Relaxed structures from a DFT study of the coincidence interface of tetragonal MoSi2(110) with O-terminated α-quartz SiO2(0001)

They can include metastable forms and reference structures, such as a clean host or a free molecule. Learned potentials proposed many of the starting structures, and made any amorphous part.

A periodic cell (Mo47O84Si129), relaxed in r2SCAN with the first 48 atoms held:
260
Lattice="13.5521 0 0 6.7438 11.755 0 -0.2335 0.089 22.9267" pbc="T T T"
Si 11.756 2.925 0.214
Si 16.516 5.208 0.899
Si 14.206 8.975 0.927
Si 11.933 5.32 1.021
Si 16.353 10.419 0.982
Si 7.395 2.476 1.091
Si 7.378 5.059 1.14
Si 7.354 10.395 1.106
Si 11.919 10.469 1.121
Si 9.69 6.48 1.168
Si 2.939 2.711 1.313
Mo 14.16 3.919 1.349
Mo 16.52 7.82 1.323
Mo 9.691 11.632 1.282
Mo 9.672 3.852 1.388
Si 14.221 6.475 1.429
Mo 7.372 7.801 1.385
Mo 18.681 11.581 1.367
Mo 14.148 11.671 1.421
Si 5.207 1.284 1.491
Mo 5.17 3.839 1.467
Si 5.196 6.381 1.5
Mo 11.906 7.844 1.46
Si 9.777 9.135 1.509
Si 9.551 1.259 1.564
Si 18.684 9.075 1.608
Si 13.561 1.619 1.752
Si 11.735 5.017 21.032
Si 16.52 6.663 21.277
Si 7.005 3.799 21.391
Si 12.997 10.16 21.355
Si 10.858 0.272 21.491
Si 2.146 1.629 21.512
O 11.549 3.495 21.546
Si 7.978 8.313 21.6
O 2.802 5.294 22.137
O 13.618 8.91 22.173
O 2.365 0.235 22.283
O 7.434 2.557 22.335
O 11.591 6.006 22.309
O 16.378 7.924 22.254
O 6.739 5.064 22.386
O 17.234 10.795 22.498
O 12.468 11.173 22.53
O 11.331 1.356 22.646
O 7.2 9.367 22.616
O 1.94 2.75 22.702
O 8.478 7.139 22.655
Mo 1.801 1.883 3.529
Si 10.807 4.502 3.503
Si 15.311 4.529 3.543
Si 8.551 11.036 3.538
Si 17.55 11.033 3.536
Si 4.03 0.562 3.59
Mo 10.836 1.87 3.632
Si 4.049 3.229 3.612
Si 8.576 3.204 3.557
Si 13.05 3.307 3.574
Si 6.303 4.482 3.575
Mo 8.556 5.828 3.583
Mo 13.075 5.841 3.606
Si 6.312 7.116 3.624
Si 10.822 7.13 3.587
Si 15.357 7.147 3.569
Si 8.514 8.411 3.583
Si 13.061 8.453 3.561
Si 13.071 11.02 3.55
Si 13.072 0.472 3.715
Si 8.534 0.552 3.654
Mo 6.29 1.892 3.656
Mo 4.038 5.831 3.657
Si 17.536 8.421 3.668
Mo 6.296 9.727 3.662
Mo 10.787 9.744 3.665
Mo 15.327 9.729 3.652
Si 5.189 1.245 5.835
Si 2.893 2.545 5.835
Mo 14.204 3.845 5.839
Si 7.443 5.164 5.839
Si 9.663 6.45 5.824
Si 14.179 6.466 5.828
Si 9.679 9.082 5.85
Si 14.204 9.092 5.842
Si 0.672 1.255 5.86
Si 9.718 1.256 5.851
Si 7.435 2.551 5.87
Si 11.941 2.557 5.863
Mo 5.167 3.859 5.873
Mo 9.693 3.858 5.853
Si 2.9 5.17 5.874
Si 11.944 5.167 5.853
Si 5.148 6.462 5.858
Mo 7.421 7.767 5.883
Mo 11.935 7.768 5.865
Mo 16.45 7.77 5.896
Si 5.166 9.083 5.889
Si 7.408 10.364 5.894
Si 11.929 10.381 5.871
Si 16.432 10.375 5.859
Mo 9.649 11.709 5.853
Mo 14.181 11.696 5.88
Mo 18.704 11.689 5.888
Si 4.033 0.574 8.069
Si 8.57 0.608 8.111
Si 13.055 0.604 8.119
Mo 1.772 1.9 8.104
Mo 6.303 1.896 8.111
Mo 10.813 1.925 8.108
Si 4.05 3.212 8.107
Si 6.293 4.502 8.128
Mo 4.02 5.822 8.12
Mo 8.555 5.791 8.127
Mo 13.079 5.802 8.125
Si 6.291 7.118 8.145
Si 10.808 7.11 8.09
Si 15.324 7.138 8.097
Si 8.546 8.404 8.137
Si 13.059 8.431 8.123
Mo 6.277 9.707 8.146
Mo 10.792 9.725 8.104
Mo 15.312 9.749 8.133
Si 8.516 11.021 8.133
Si 13.052 11.048 8.148
Si 8.579 3.21 8.15
Si 13.064 3.197 8.174
Si 10.815 4.483 8.174
Si 15.32 4.495 8.168
Si 17.61 8.458 8.198
Si 17.581 11.048 8.153
Si 5.123 1.256 10.287
Si 14.14 1.252 10.323
Si 2.924 2.447 10.297
Mo 5.142 3.854 10.263
Si 9.723 6.436 10.332
Si 14.184 6.461 10.349
Mo 11.959 7.749 10.302
Mo 9.589 11.663 10.29
Mo 14.128 11.74 10.344
Mo 18.699 11.686 10.301
Si 9.792 1.281 10.373
Si 7.373 2.566 10.381
Mo 14.297 3.809 10.441
Mo 9.734 3.854 10.431
Si 7.461 5.101 10.376
Si 12.042 5.073 10.395
Si 2.955 5.24 10.396
Si 5.136 6.467 10.382
Mo 7.454 7.717 10.375
Mo 16.44 7.837 10.355
Si 9.73 9.038 10.379
Si 14.189 9.149 10.416
Si 7.37 10.327 10.425
Si 11.844 10.369 10.4
Si 16.407 10.478 10.399
Mo 5.13 9.131 10.852
Mo 11.953 2.504 11.446
Si 15.62 3.951 12.512
Si 6.76 0.554 12.57
O 10.048 3.686 12.583
Si 7.635 6.728 12.569
Si 12.298 7.59 12.625
Si 16.655 8.733 12.582
Si 8.936 11.377 12.556
O 3.526 3.255 12.971
O 5.419 1.308 13.162
O 12.49 2.001 13.249
O 18.259 8.803 13.178
O 0.859 0.072 13.379
O 8.756 5.873 13.383
O 13.594 6.991 13.412
O 9.609 10.231 13.477
O 6.331 6.678 13.585
O 15.783 9.655 13.585
O 15.311 4.943 13.767
O 11.336 8.142 13.81
O 7.654 0.233 13.89
Si 9.431 4.449 13.863
Si 4.507 2.396 13.967
Si 13.387 1.043 14.198
Si 5.551 7.914 14.286
Si 14.352 6.041 14.483
Si 10.464 9.324 14.484
Si 15.24 10.796 14.6
O 5.552 3.373 14.716
O 8.234 3.624 14.653
O 10.607 4.825 14.925
O 3.502 1.6 14.958
O 6.687 8.853 14.957
O 12.39 0.136 15.104
O 14.385 1.894 15.173
O 11.52 10.315 15.198
O 13.226 5.282 15.338
O 4.446 7.345 15.304
O 16.501 11.455 15.323
O 15.334 6.975 15.37
O 9.381 8.598 15.426
Si 6.912 3.538 15.605
O 14.198 10.079 15.597
Si 2.246 1.838 15.971
Si 11.763 5.11 16.013
Si 7.892 8.71 16.045
Si 17.876 11.758 16.108
Si 16.697 7.097 16.241
Si 12.734 10.244 16.27
O 6.726 4.9 16.457
O 6.998 2.273 16.625
O 2.44 3.27 16.667
O 11.42 6.477 16.819
O 10.902 1.387 16.898
O 7.644 7.356 16.851
O 2.291 0.63 17.042
O 11.894 3.856 17.021
O 3.381 5.724 17.045
O 7.86 10.008 16.979
O 18.142 10.523 17.125
O 12.681 11.618 17.098
O 16.553 8.374 17.22
O 12.493 8.933 17.151
Si 7.269 5.962 17.544
Si 2.708 4.432 17.75
Si 6.561 1.197 17.759
Si 11.319 2.607 17.863
Si 11.955 7.592 17.862
Si 8.488 11.145 17.926
Si 17.351 9.486 18.095
O 8.622 5.362 18.188
O 14.832 4.865 18.369
O 7.913 0.766 18.552
O 6.105 6.294 18.616
O 13.234 7.01 18.648
O 5.396 1.792 18.716
O 9.998 3.115 18.651
O 3.743 3.881 18.85
O 10.715 8.057 18.803
O 9.702 10.535 18.815
O 7.258 11.651 18.829
O 12.475 2.065 18.86
O 16.25 10.339 18.935
O 4.911 8.715 18.993
Si 9.352 4.452 19.299
Si 14.173 5.934 19.396
Si 15.336 11.503 19.612
Si 13.245 0.942 19.73
Si 4.538 2.763 19.698
Si 5.56 7.387 19.688
Si 10.347 9.345 19.719
O 10.563 5.316 19.95
O 15.38 6.709 20.12
O 8.22 4.055 20.369
O 13.213 5.125 20.402
O 11.718 9.815 20.423
O 14.136 10.84 20.448
O 9.573 0.618 20.584
O 3.435 1.948 20.567
O 5.608 3.505 20.643
O 4.433 6.672 20.572
O 6.864 7.812 20.56
O 18.896 11.811 20.554
O 0.76 1.682 20.682
O 9.244 8.917 20.829

A periodic cell (Mo47O84Si129), relaxed in r2SCAN with the first 48 atoms held:
260
Lattice="13.5521 0 0 6.7438 11.755 0 -0.2335 0.089 22.9267" pbc="T T T"
Si 11.756 2.925 0.214
Si 16.516 5.208 0.899
Si 14.206 8.975 0.927
Si 11.933 5.32 1.021
Si 16.353 10.419 0.982
Si 7.395 2.476 1.091
Si 7.378 5.059 1.14
Si 7.354 10.395 1.106
Si 11.919 10.469 1.121
Si 9.69 6.48 1.168
Si 2.939 2.711 1.313
Mo 14.16 3.919 1.349
Mo 16.52 7.82 1.323
Mo 9.691 11.632 1.282
Mo 9.672 3.852 1.388
Si 14.221 6.475 1.429
Mo 7.372 7.801 1.385
Mo 18.681 11.581 1.367
Mo 14.148 11.671 1.421
Si 5.207 1.284 1.491
Mo 5.17 3.839 1.467
Si 5.196 6.381 1.5
Mo 11.906 7.844 1.46
Si 9.777 9.135 1.509
Si 9.551 1.259 1.564
Si 18.684 9.075 1.608
Si 13.561 1.619 1.752
Si 11.735 5.017 21.032
Si 16.52 6.663 21.277
Si 7.005 3.799 21.391
Si 12.997 10.16 21.355
Si 10.858 0.272 21.491
Si 2.146 1.629 21.512
O 11.549 3.495 21.546
Si 7.978 8.313 21.6
O 2.802 5.294 22.137
O 13.618 8.91 22.173
O 2.365 0.235 22.283
O 7.434 2.557 22.335
O 11.591 6.006 22.309
O 16.378 7.924 22.254
O 6.739 5.064 22.386
O 17.234 10.795 22.498
O 12.468 11.173 22.53
O 11.331 1.356 22.646
O 7.2 9.367 22.616
O 1.94 2.75 22.702
O 8.478 7.139 22.655
Mo 1.809 1.881 3.527
Si 10.813 4.497 3.507
Si 15.318 4.524 3.545
Si 8.561 11.034 3.537
Si 13.078 11.018 3.549
Si 17.558 11.031 3.535
Si 4.04 0.56 3.59
Mo 10.845 1.869 3.632
Si 4.057 3.225 3.613
Si 8.584 3.2 3.561
Si 13.056 3.304 3.577
Si 6.312 4.477 3.574
Mo 8.565 5.822 3.583
Mo 13.081 5.836 3.607
Si 6.321 7.11 3.622
Si 10.828 7.124 3.589
Si 15.361 7.14 3.565
Si 8.523 8.406 3.581
Si 13.066 8.449 3.56
Mo 15.333 9.728 3.647
Si 13.082 0.47 3.712
Si 8.544 0.551 3.651
Mo 6.3 1.888 3.656
Mo 4.046 5.824 3.654
Si 17.542 8.416 3.664
Mo 6.306 9.726 3.655
Mo 10.796 9.741 3.661
Si 5.201 1.241 5.836
Si 2.909 2.539 5.838
Mo 14.218 3.838 5.839
Si 7.458 5.154 5.844
Si 9.677 6.441 5.828
Si 14.192 6.458 5.83
Si 9.696 9.075 5.847
Si 14.213 9.08 5.828
Si 16.449 10.371 5.845
Mo 9.664 11.703 5.848
Si 0.687 1.254 5.858
Si 9.73 1.252 5.857
Si 7.448 2.545 5.883
Si 11.954 2.55 5.872
Mo 5.181 3.848 5.872
Mo 9.707 3.847 5.86
Si 2.914 5.162 5.874
Si 11.959 5.159 5.865
Si 5.163 6.453 5.851
Mo 7.436 7.757 5.872
Mo 11.945 7.761 5.86
Mo 16.462 7.76 5.88
Si 5.182 9.073 5.866
Si 7.433 10.363 5.877
Si 11.941 10.376 5.868
Mo 14.192 11.692 5.88
Mo 18.716 11.688 5.88
Si 4.069 0.572 8.077
Si 8.589 0.598 8.135
Si 13.081 0.585 8.123
Mo 1.798 1.894 8.102
Mo 6.321 1.884 8.117
Mo 10.844 1.902 8.12
Si 4.066 3.215 8.102
Si 6.319 4.489 8.145
Mo 4.035 5.824 8.113
Mo 8.573 5.794 8.123
Mo 13.095 5.787 8.13
Si 6.317 7.104 8.125
Si 10.83 7.101 8.098
Si 15.346 7.133 8.116
Si 8.568 8.4 8.127
Si 13.086 8.417 8.116
Si 17.601 8.43 8.136
Mo 6.316 9.708 8.094
Mo 10.821 9.718 8.108
Mo 15.347 9.719 8.088
Si 8.557 11.023 8.129
Si 13.084 11.016 8.117
Si 17.612 11.044 8.131
Si 8.577 3.183 8.195
Si 13.082 3.189 8.187
Si 10.823 4.465 8.178
Si 15.346 4.492 8.164
Si 0.636 1.244 10.315
Si 5.196 1.232 10.328
Si 2.964 2.451 10.291
Mo 5.197 3.852 10.277
Si 9.733 6.445 10.336
Mo 7.472 7.721 10.339
Mo 11.987 7.741 10.306
Mo 16.473 7.843 10.334
Si 16.456 10.423 10.307
Mo 9.634 11.668 10.304
Mo 14.218 11.687 10.263
Mo 18.747 11.721 10.288
Si 9.799 1.264 10.431
Mo 14.325 3.807 10.435
Si 7.456 5.125 10.413
Si 12.08 5.096 10.411
Si 3.003 5.26 10.433
Si 5.158 6.473 10.365
Si 14.241 6.484 10.362
Si 9.748 9.04 10.386
Si 5.24 9.119 10.383
Si 14.215 9.132 10.376
Si 7.391 10.323 10.365
Si 11.911 10.355 10.393
Mo 9.738 3.85 10.485
Mo 7.436 2.511 10.73
Mo 12.046 2.512 11.408
Si 15.611 3.949 12.524
O 10.07 3.817 12.607
Si 7.59 6.813 12.581
Si 12.316 7.638 12.642
Si 16.657 8.724 12.569
Si 8.92 11.374 12.554
Si 6.82 1.267 12.673
O 3.449 3.207 13.049
O 12.507 2.003 13.218
O 0.827 0.065 13.358
O 5.344 1.251 13.406
O 8.69 5.945 13.411
O 13.602 7.026 13.429
O 18.073 8.839 13.406
O 15.662 9.691 13.424
O 6.256 6.764 13.545
O 9.57 10.229 13.483
O 7.768 0.337 13.619
O 15.282 4.957 13.756
O 11.378 8.226 13.825
Si 9.384 4.526 13.879
Si 4.431 2.411 14.087
Si 13.348 1.018 14.193
Si 5.462 7.923 14.359
Si 15.161 10.854 14.432
Si 14.335 6.048 14.49
Si 10.39 9.308 14.505
O 8.184 3.666 14.643
O 5.477 3.426 14.797
O 12.291 0.114 15.027
O 10.535 4.889 14.974
O 6.603 8.847 15.045
O 3.43 1.618 15.076
O 14.307 1.835 15.228
O 13.191 5.271 15.306
O 9.282 8.471 15.316
O 14.008 10.191 15.341
O 16.404 11.411 15.287
O 15.327 6.952 15.396
O 4.473 7.224 15.417
O 11.3 10.303 15.383
Si 6.879 3.591 15.624
Si 2.157 1.872 16.045
Si 11.74 5.128 16.018
Si 7.864 8.708 16.057
Si 17.788 11.745 16.052
Si 12.671 10.275 16.242
Si 16.675 7.081 16.292
O 6.734 4.966 16.457
O 6.995 2.319 16.64
O 2.322 3.345 16.655
O 10.849 1.392 16.837
O 11.462 6.508 16.823
O 7.975 10.07 16.894
O 11.868 3.856 17.009
O 7.639 7.427 16.981
O 12.622 8.942 17.138
O 18.091 10.536 17.093
O 12.7 11.639 17.087
O 2.232 0.743 17.193
O 3.327 5.748 17.162
O 16.507 8.397 17.215
Si 7.274 5.987 17.582
Si 6.569 1.216 17.758
Si 11.302 2.584 17.828
Si 2.648 4.431 17.793
Si 11.997 7.635 17.852
Si 8.486 11.161 17.954
Si 17.331 9.494 18.082
O 8.627 5.353 18.194
O 14.775 4.847 18.422
O 7.921 0.779 18.552
O 5.404 1.788 18.728
O 10.005 3.098 18.656
O 6.103 6.265 18.66
O 13.223 7.034 18.702
O 10.73 8.118 18.747
O 12.47 2.007 18.8
O 3.697 3.829 18.85
O 16.252 10.347 18.95
O 9.698 10.569 18.852
O 7.21 11.55 18.853
O 4.903 8.707 18.959
Si 9.36 4.439 19.299
Si 14.159 5.949 19.43
Si 15.333 11.513 19.615
Si 13.242 0.912 19.711
Si 4.538 2.752 19.706
Si 5.554 7.395 19.688
Si 10.348 9.358 19.718
O 10.573 5.311 19.94
O 15.386 6.719 20.121
O 8.232 4.051 20.379
O 11.717 9.811 20.433
O 14.131 10.848 20.448
O 13.225 5.136 20.45
O 9.569 0.625 20.593
O 0.78 1.664 20.639
O 3.458 1.936 20.601
O 5.61 3.518 20.633
O 4.433 6.686 20.584
O 6.855 7.835 20.56
O 18.895 11.811 20.564
O 9.252 8.894 20.821

A periodic cell (Mo47O84Si129), relaxed in r2SCAN with the first 48 atoms held:
260
Lattice="13.5521 0 0 6.7438 11.755 0 -0.2335 0.089 22.9267" pbc="T T T"
Si 11.756 2.925 0.214
Si 16.516 5.208 0.899
Si 14.206 8.975 0.927
Si 11.933 5.32 1.021
Si 16.353 10.419 0.982
Si 7.395 2.476 1.091
Si 7.378 5.059 1.14
Si 7.354 10.395 1.106
Si 11.919 10.469 1.121
Si 9.69 6.48 1.168
Si 2.939 2.711 1.313
Mo 14.16 3.919 1.349
Mo 16.52 7.82 1.323
Mo 9.691 11.632 1.282
Mo 9.672 3.852 1.388
Si 14.221 6.475 1.429
Mo 7.372 7.801 1.385
Mo 18.681 11.581 1.367
Mo 14.148 11.671 1.421
Si 5.207 1.284 1.491
Mo 5.17 3.839 1.467
Si 5.196 6.381 1.5
Mo 11.906 7.844 1.46
Si 9.777 9.135 1.509
Si 9.551 1.259 1.564
Si 18.684 9.075 1.608
Si 13.561 1.619 1.752
Si 11.735 5.017 21.032
Si 16.52 6.663 21.277
Si 7.005 3.799 21.391
Si 12.997 10.16 21.355
Si 10.858 0.272 21.491
Si 2.146 1.629 21.512
O 11.549 3.495 21.546
Si 7.978 8.313 21.6
O 2.802 5.294 22.137
O 13.618 8.91 22.173
O 2.365 0.235 22.283
O 7.434 2.557 22.335
O 11.591 6.006 22.309
O 16.378 7.924 22.254
O 6.739 5.064 22.386
O 17.234 10.795 22.498
O 12.468 11.173 22.53
O 11.331 1.356 22.646
O 7.2 9.367 22.616
O 1.94 2.75 22.702
O 8.478 7.139 22.655
Mo 1.798 1.89 3.529
Si 10.804 4.507 3.502
Si 15.311 4.534 3.537
Si 8.551 11.043 3.535
Si 13.068 11.025 3.549
Si 17.548 11.037 3.535
Si 4.029 0.568 3.589
Mo 10.833 1.875 3.628
Si 4.048 3.233 3.608
Si 8.573 3.209 3.552
Si 13.047 3.31 3.568
Si 6.303 4.486 3.573
Mo 4.034 5.836 3.648
Mo 8.556 5.832 3.575
Mo 13.073 5.843 3.603
Si 6.311 7.121 3.62
Si 10.821 7.135 3.585
Si 15.352 7.15 3.563
Si 8.514 8.418 3.581
Si 13.059 8.458 3.561
Mo 15.325 9.732 3.649
Si 13.07 0.477 3.713
Si 8.532 0.556 3.651
Mo 6.289 1.896 3.651
Si 17.532 8.424 3.667
Mo 6.295 9.735 3.656
Mo 10.787 9.751 3.662
Si 5.186 1.253 5.833
Si 9.71 1.265 5.847
Si 2.893 2.555 5.83
Mo 9.688 3.865 5.842
Mo 14.199 3.857 5.834
Si 7.44 5.174 5.831
Si 5.148 6.469 5.849
Si 9.658 6.463 5.817
Si 14.176 6.48 5.823
Si 9.677 9.094 5.847
Si 14.196 9.102 5.84
Mo 9.647 11.719 5.848
Si 0.664 1.266 5.856
Si 7.432 2.56 5.865
Si 11.934 2.564 5.855
Mo 5.168 3.865 5.857
Si 2.901 5.177 5.867
Si 11.937 5.179 5.851
Mo 7.42 7.777 5.867
Mo 11.931 7.782 5.857
Mo 16.444 7.778 5.891
Si 5.164 9.089 5.869
Si 7.413 10.379 5.88
Si 11.924 10.391 5.87
Si 16.426 10.387 5.853
Mo 14.176 11.703 5.872
Mo 18.695 11.699 5.88
Si 4.03 0.599 8.073
Si 8.563 0.618 8.105
Si 13.048 0.609 8.131
Mo 1.766 1.906 8.085
Mo 6.308 1.905 8.101
Mo 10.805 1.927 8.101
Si 4.036 3.229 8.107
Si 8.57 3.222 8.149
Si 13.052 3.217 8.143
Si 6.288 4.511 8.11
Si 15.322 4.513 8.144
Mo 4.038 5.832 8.079
Mo 8.549 5.811 8.112
Mo 13.05 5.829 8.097
Si 6.288 7.121 8.132
Si 10.801 7.131 8.087
Si 15.32 7.127 8.132
Si 8.537 8.42 8.125
Si 13.058 8.442 8.123
Si 17.57 8.462 8.14
Mo 6.287 9.726 8.103
Mo 10.785 9.741 8.106
Mo 15.309 9.766 8.128
Si 8.524 11.05 8.132
Si 13.04 11.06 8.141
Si 17.585 11.068 8.148
Si 10.794 4.496 8.155
Si 5.106 1.3 10.292
Si 14.145 1.311 10.342
Si 2.879 2.571 10.325
Mo 5.131 3.876 10.253
Mo 14.176 3.871 10.319
Si 11.966 5.099 10.342
Si 9.699 6.458 10.327
Mo 7.446 7.732 10.347
Mo 11.949 7.773 10.317
Mo 9.591 11.726 10.3
Mo 14.113 11.752 10.333
Mo 18.711 11.753 10.3
Si 9.79 1.308 10.381
Si 7.337 2.581 10.394
Mo 9.709 3.875 10.419
Si 7.454 5.121 10.352
Si 5.12 6.48 10.396
Si 14.148 6.51 10.391
Mo 16.437 7.882 10.374
Si 5.219 9.142 10.388
Si 9.71 9.071 10.379
Si 14.172 9.166 10.398
Si 7.358 10.364 10.374
Si 11.838 10.408 10.399
Si 16.381 10.515 10.355
Mo 16.384 5.277 10.569
Mo 11.961 2.529 11.432
Si 6.807 0.512 12.588
O 10.081 3.711 12.572
Si 7.642 6.765 12.563
Si 12.327 7.549 12.647
Si 16.712 8.749 12.593
Si 8.952 11.332 12.555
Si 2.691 4.341 12.712
O 5.456 1.172 13.248
O 12.591 2.005 13.225
O 3.651 3.162 13.262
O 8.748 5.879 13.374
O 13.612 6.887 13.411
O 18.126 8.788 13.424
O 9.655 10.178 13.445
O 7.605 11.742 13.376
O 6.318 6.706 13.546
O 15.707 9.639 13.507
O 7.757 0.254 13.885
Si 9.49 4.488 13.859
O 15.304 4.816 13.946
O 11.399 8.115 13.85
Si 4.644 2.252 14.15
Si 13.447 1.028 14.192
Si 5.54 7.876 14.358
Si 14.395 6.022 14.543
Si 10.483 9.284 14.49
Si 15.265 10.762 14.587
O 8.369 3.64 14.724
O 5.72 3.244 14.809
O 10.703 4.911 14.863
O 6.691 8.815 15.006
O 12.418 0.163 15.106
O 3.649 1.477 15.164
O 0.943 1.821 15.157
O 11.5 10.286 15.241
O 15.423 7.007 15.323
O 16.559 11.344 15.319
O 4.569 7.182 15.439
O 9.381 8.547 15.399
O 13.288 5.341 15.478
O 14.189 10.067 15.566
Si 7.053 3.548 15.678
Si 2.308 1.825 16.029
Si 11.781 5.157 16.038
Si 7.917 8.717 16.066
Si 17.905 11.757 16.105
Si 16.739 7.095 16.276
Si 12.746 10.26 16.277
O 6.795 4.961 16.425
O 2.465 3.306 16.631
O 7.152 2.349 16.767
O 11.407 6.527 16.824
O 10.874 1.405 16.85
O 7.932 10.076 16.912
O 11.844 3.881 17.027
O 7.687 7.422 16.972
O 12.727 11.682 17.025
O 2.277 0.718 17.202
O 3.312 5.763 17.159
O 16.596 8.431 17.174
O 12.527 8.984 17.223
O 18.198 10.573 17.177
Si 7.305 5.983 17.567
Si 6.618 1.205 17.785
Si 11.312 2.596 17.847
Si 2.696 4.409 17.779
Si 11.98 7.612 17.878
Si 8.497 11.151 17.962
Si 17.397 9.499 18.098
O 8.65 5.341 18.186
O 14.817 4.778 18.431
O 7.95 0.708 18.558
O 6.123 6.253 18.639
O 13.263 6.979 18.619
O 5.437 1.76 18.749
O 10.011 3.082 18.683
O 12.492 2.022 18.805
O 3.759 3.835 18.838
O 10.743 8.044 18.837
O 9.712 10.515 18.824
O 7.245 11.566 18.88
O 4.944 8.689 18.973
O 16.295 10.311 18.976
Si 9.364 4.431 19.305
Si 14.182 5.909 19.402
Si 15.362 11.468 19.631
Si 13.25 0.921 19.72
Si 4.555 2.736 19.706
Si 5.572 7.365 19.689
Si 10.355 9.336 19.734
O 10.569 5.309 19.947
O 15.392 6.699 20.108
O 8.223 4.053 20.372
O 13.217 5.138 20.427
O 11.721 9.825 20.429
O 14.152 10.817 20.457
O 9.568 0.618 20.599
O 3.448 1.933 20.581
O 5.608 3.504 20.649
O 4.437 6.672 20.579
O 6.873 7.802 20.56
O 18.892 11.817 20.557
O 0.77 1.678 20.66
O 9.252 8.914 20.843
